Relaxed structures: I4/mcm CuAl2(211) on Fm-3m LaN(100)

3 cells of CuAl2(211) on 8 of LaN(100), with [11-3] along [01-3]; the film is strained by +2.6% and −1.1% in the plane and −0.6% along its normal. The learned potential PET-MAD placed the film on the substrate, for up to three pairs of terminations. DFT then relaxed up to 6 Å on each side of the interface, with the rest of the substrate held and the rest of the film rigid, and the same atoms of each slab alone.

The interface (60 Al, 30 Cu, 72 La and 72 N atoms), relaxed in r2SCAN+rVV10:
234
Lattice="3.7406 7.4812 0 -11.2218 7.4812 0 0 0 48" pbc="T T F"
La 0.002 0.002 7.342
La -3.738 3.743 7.342
La 0.002 3.743 7.342
La -7.479 7.484 7.342
La -3.738 7.484 7.342
La 0.002 7.484 7.342
La -7.479 11.224 7.342
La -3.738 11.224 7.342
N -1.877 1.858 7.436
N -5.617 5.598 7.436
N -1.877 5.598 7.436
N 1.864 5.598 7.436
N -9.358 9.339 7.436
N -5.617 9.339 7.436
N -1.877 9.339 7.436
N -5.617 13.079 7.436
N -0.004 0.003 9.788
N -3.744 3.743 9.788
N -0.004 3.743 9.788
N -7.485 7.484 9.788
N -3.744 7.484 9.788
N -0.004 7.484 9.788
N -7.485 11.225 9.788
N -3.744 11.225 9.788
La -1.867 1.87 9.869
La -5.608 5.611 9.869
La -1.867 5.611 9.869
La 1.873 5.611 9.869
La -9.349 9.352 9.869
La -5.608 9.352 9.869
La -1.867 9.352 9.869
La -5.608 13.092 9.869
La 0 0 12.463
N -1.87 1.87 12.463
La -3.741 3.741 12.463
La 0 3.741 12.463
N -5.611 5.611 12.463
N -1.87 5.611 12.463
N 1.87 5.611 12.463
La -7.481 7.481 12.463
La -3.741 7.481 12.463
La 0 7.481 12.463
N -9.351 9.351 12.463
N -5.611 9.351 12.463
N -1.87 9.351 12.463
La -7.481 11.222 12.463
La -3.741 11.222 12.463
N -5.611 13.092 12.463
N 0 0 15.108
La -1.87 1.87 15.108
N -3.741 3.741 15.108
N 0 3.741 15.108
La -5.611 5.611 15.108
La -1.87 5.611 15.108
La 1.87 5.611 15.108
N -7.481 7.481 15.108
N -3.741 7.481 15.108
N 0 7.481 15.108
La -9.351 9.351 15.108
La -5.611 9.351 15.108
La -1.87 9.351 15.108
N -7.481 11.222 15.108
N -3.741 11.222 15.108
La -5.611 13.092 15.108
La 0 0 17.753
N -1.87 1.87 17.753
La -3.741 3.741 17.753
La 0 3.741 17.753
N -5.611 5.611 17.753
N -1.87 5.611 17.753
N 1.87 5.611 17.753
La -7.481 7.481 17.753
La -3.741 7.481 17.753
La 0 7.481 17.753
N -9.351 9.351 17.753
N -5.611 9.351 17.753
N -1.87 9.351 17.753
La -7.481 11.222 17.753
La -3.741 11.222 17.753
N -5.611 13.092 17.753
N 0 0 20.398
La -1.87 1.87 20.398
N -3.741 3.741 20.398
N 0 3.741 20.398
La -5.611 5.611 20.398
La -1.87 5.611 20.398
La 1.87 5.611 20.398
N -7.481 7.481 20.398
N -3.741 7.481 20.398
N 0 7.481 20.398
La -9.351 9.351 20.398
La -5.611 9.351 20.398
La -1.87 9.351 20.398
N -7.481 11.222 20.398
N -3.741 11.222 20.398
La -5.611 13.092 20.398
La 0 0 23.043
N -1.87 1.87 23.043
La -3.741 3.741 23.043
La 0 3.741 23.043
N -5.611 5.611 23.043
N -1.87 5.611 23.043
N 1.87 5.611 23.043
La -7.481 7.481 23.043
La -3.741 7.481 23.043
La 0 7.481 23.043
N -9.351 9.351 23.043
N -5.611 9.351 23.043
N -1.87 9.351 23.043
La -7.481 11.222 23.043
La -3.741 11.222 23.043
N -5.611 13.092 23.043
La -9.363 9.365 25.635
La -5.627 13.092 25.637
La -1.883 1.897 25.65
La -5.587 5.581 25.675
La -1.857 5.632 25.707
La 1.848 5.625 25.659
N -11.17 7.474 25.667
N -7.503 7.501 25.734
N -0.016 7.482 25.724
La -5.608 9.324 25.653
La -1.845 9.318 25.702
N -7.48 11.187 25.67
N -3.75 11.196 25.691
N -3.738 3.761 25.791
N 0.019 3.776 25.796
N -3.757 7.502 25.795
N -1.867 1.851 28.056
La -0.039 0.071 28.169
N -5.733 5.615 28.172
N -1.833 5.668 28.2
N 2.038 5.653 28.152
La -7.483 7.429 28.211
La -7.535 11.224 28.166
La -3.743 11.186 28.16
N -5.613 12.996 28.246
La -3.615 3.71 28.314
La -0.025 3.783 28.316
La -3.815 7.358 28.335
La 0.078 7.453 28.332
N -9.423 9.376 28.285
N -1.741 9.412 28.281
N -5.608 9.333 28.363
Cu -6.122 5.498 30.137
Al -9.343 9.323 30.15
Al -1.837 9.515 30.139
Al -5.772 12.9 30.145
Cu -1.849 5.675 30.225
Cu 2.564 5.756 30.177
Al -5.743 9.51 30.254
Al 1.899 8.068 31.035
Al -4.048 5.226 31.344
Al 0.467 5.519 31.301
Al -3.634 11.178 31.345
Al -8.052 7.346 31.362
Cu -10.601 7.449 31.405
Al -3.157 7.698 31.388
Al -7.92 11.12 31.359
Al -1.526 3.512 31.457
Cu -0.681 7.716 31.495
Cu -5.604 7.432 31.566
Cu -9.356 9.248 32.678
Cu -4.525 9.267 32.742
Cu 0.643 9.365 32.686
Al -8.255 13.38 32.833
Al -6.731 5.778 32.996
Al -1.834 5.907 32.971
Al -5.652 11.429 33.339
Al -0.57 1.351 33.371
Al 0.629 3.884 33.395
Al -6.893 8.818 33.413
Al -1.849 8.883 33.42
Al -4.389 3.852 33.505
Al -9.353 6.908 33.688
Al 0.623 7.027 33.699
Al -4.331 6.904 33.751
Cu -8.116 11.027 33.834
Cu -3.178 10.976 33.854
Cu -1.866 3.545 33.954
Cu -0.649 5.243 35.139
Cu -6.902 12.726 35.082
Cu -5.668 5.21 35.16
Al -9.375 9.293 35.261
Al -4.421 9.304 35.306
Al 0.575 9.319 35.301
Al -3.142 4.818 35.747
Al 1.846 4.818 35.747
Al -6.892 7.371 35.662
Al -1.905 7.371 35.662
Al 3.083 7.371 35.662
Al -4.388 12.299 35.747
Al -0.609 2.868 36.033
Al -6.843 10.349 36.033
Al -1.856 10.349 36.033
Cu -9.366 6.95 36.254
Cu -4.379 6.95 36.254
Cu 0.609 6.95 36.254
Cu -8.109 8.641 37.448
Cu -3.121 8.641 37.448
Cu 1.866 8.641 37.448
Al -5.65 5.255 37.681
Al -0.663 5.255 37.681
Al -6.897 12.736 37.681
Al -3.129 3.288 37.93
Al -9.364 10.769 37.93
Al -4.376 10.769 37.93
Al -10.616 8.208 38.02
Al -5.629 8.208 38.02
Al -0.642 8.208 38.02
Al -8.091 6.271 38.325
Al -3.103 6.271 38.325
Al 1.884 6.271 38.325
Cu -0.609 2.906 38.557
Cu -6.843 10.388 38.557
Cu -1.855 10.388 38.557
Cu -4.339 4.595 39.835
Cu 0.649 4.595 39.835
Cu -5.586 12.076 39.835
Al -1.618 1.099 40.036
Al -7.853 8.581 40.036
Al -2.865 8.581 40.036
Al -1.857 4.214 40.242
Al -8.091 11.695 40.242
Al -3.104 11.695 40.242
Al 0.909 2.179 40.435
Al -5.473 6.803 40.363
Al -0.485 6.803 40.363
Al -5.326 9.66 40.435
Al -0.338 9.66 40.435
Al -6.719 14.284 40.363
Cu -7.925 6.315 40.812
Cu -2.937 6.315 40.812
Cu 2.05 6.315 40.812

The strained slab of I4/mcm CuAl2(211) alone (60 Al and 30 Cu atoms), relaxed in r2SCAN+rVV10:
90
Lattice="3.7406 7.4812 0 -11.2218 7.4812 0 0 0 24" pbc="T T F"
Cu -7.015 5.958 6.838
Cu -2.027 5.958 6.838
Cu 2.961 5.959 6.838
Al 0.282 2.612 7.212
Al -5.952 10.09 7.21
Al -0.966 10.092 7.212
Al -4.465 5.485 7.283
Al 0.523 5.486 7.283
Al -8.095 8.105 7.335
Al -3.108 8.106 7.335
Al 1.88 8.106 7.335
Al -5.713 12.966 7.282
Al -2.158 3.678 7.56
Al -8.389 11.16 7.56
Al -3.405 11.159 7.56
Cu -10.617 7.663 7.795
Cu -5.63 7.661 7.795
Cu -0.643 7.662 7.795
Cu -9.382 9.34 9.069
Cu -4.396 9.338 9.07
Cu 0.592 9.339 9.07
Al -6.874 5.956 9.306
Al -1.886 5.956 9.306
Al -8.12 13.438 9.306
Al -4.35 4.061 9.628
Al 0.637 4.062 9.628
Al -5.597 11.543 9.627
Al -0.638 1.42 9.736
Al -6.873 8.902 9.736
Al -1.886 8.901 9.736
Al -9.336 6.994 9.988
Al -4.348 6.994 9.988
Al 0.639 6.994 9.988
Cu -1.876 3.591 10.183
Cu -8.11 11.072 10.183
Cu -3.123 11.072 10.182
Cu -5.619 5.258 11.43
Cu -0.631 5.258 11.43
Cu -6.865 12.74 11.43
Al -9.374 9.351 11.624
Al -4.387 9.351 11.624
Al 0.601 9.351 11.624
Al -3.11 4.841 12.049
Al 1.878 4.841 12.049
Al -6.86 7.394 11.965
Al -1.873 7.394 11.965
Al 3.115 7.394 11.965
Al -4.356 12.322 12.049
Al -0.577 2.891 12.336
Al -6.811 10.372 12.336
Al -1.824 10.372 12.336
Cu -9.334 6.973 12.556
Cu -4.347 6.973 12.556
Cu 0.64 6.973 12.556
Cu -8.077 8.665 13.75
Cu -3.089 8.665 13.75
Cu 1.898 8.665 13.75
Al -5.618 5.278 13.984
Al -0.631 5.278 13.984
Al -6.865 12.759 13.984
Al -3.097 3.311 14.233
Al -9.332 10.792 14.233
Al -4.344 10.792 14.233
Al -10.584 8.231 14.322
Al -5.597 8.231 14.322
Al -0.61 8.231 14.322
Al -8.059 6.294 14.628
Al -3.071 6.294 14.628
Al 1.916 6.294 14.628
Cu -0.577 2.93 14.859
Cu -6.811 10.411 14.859
Cu -1.823 10.411 14.859
Cu -4.307 4.618 16.137
Cu 0.681 4.618 16.137
Cu -5.554 12.099 16.137
Al -1.586 1.123 16.338
Al -7.821 8.604 16.338
Al -2.833 8.604 16.338
Al -1.825 4.237 16.545
Al -8.059 11.718 16.545
Al -3.072 11.718 16.545
Al 0.941 2.202 16.737
Al -5.44 6.826 16.665
Al -0.453 6.826 16.665
Al -5.294 9.683 16.737
Al -0.306 9.683 16.737
Al -6.687 14.307 16.665
Cu -7.893 6.338 17.115
Cu -2.905 6.338 17.115
Cu 2.082 6.338 17.115
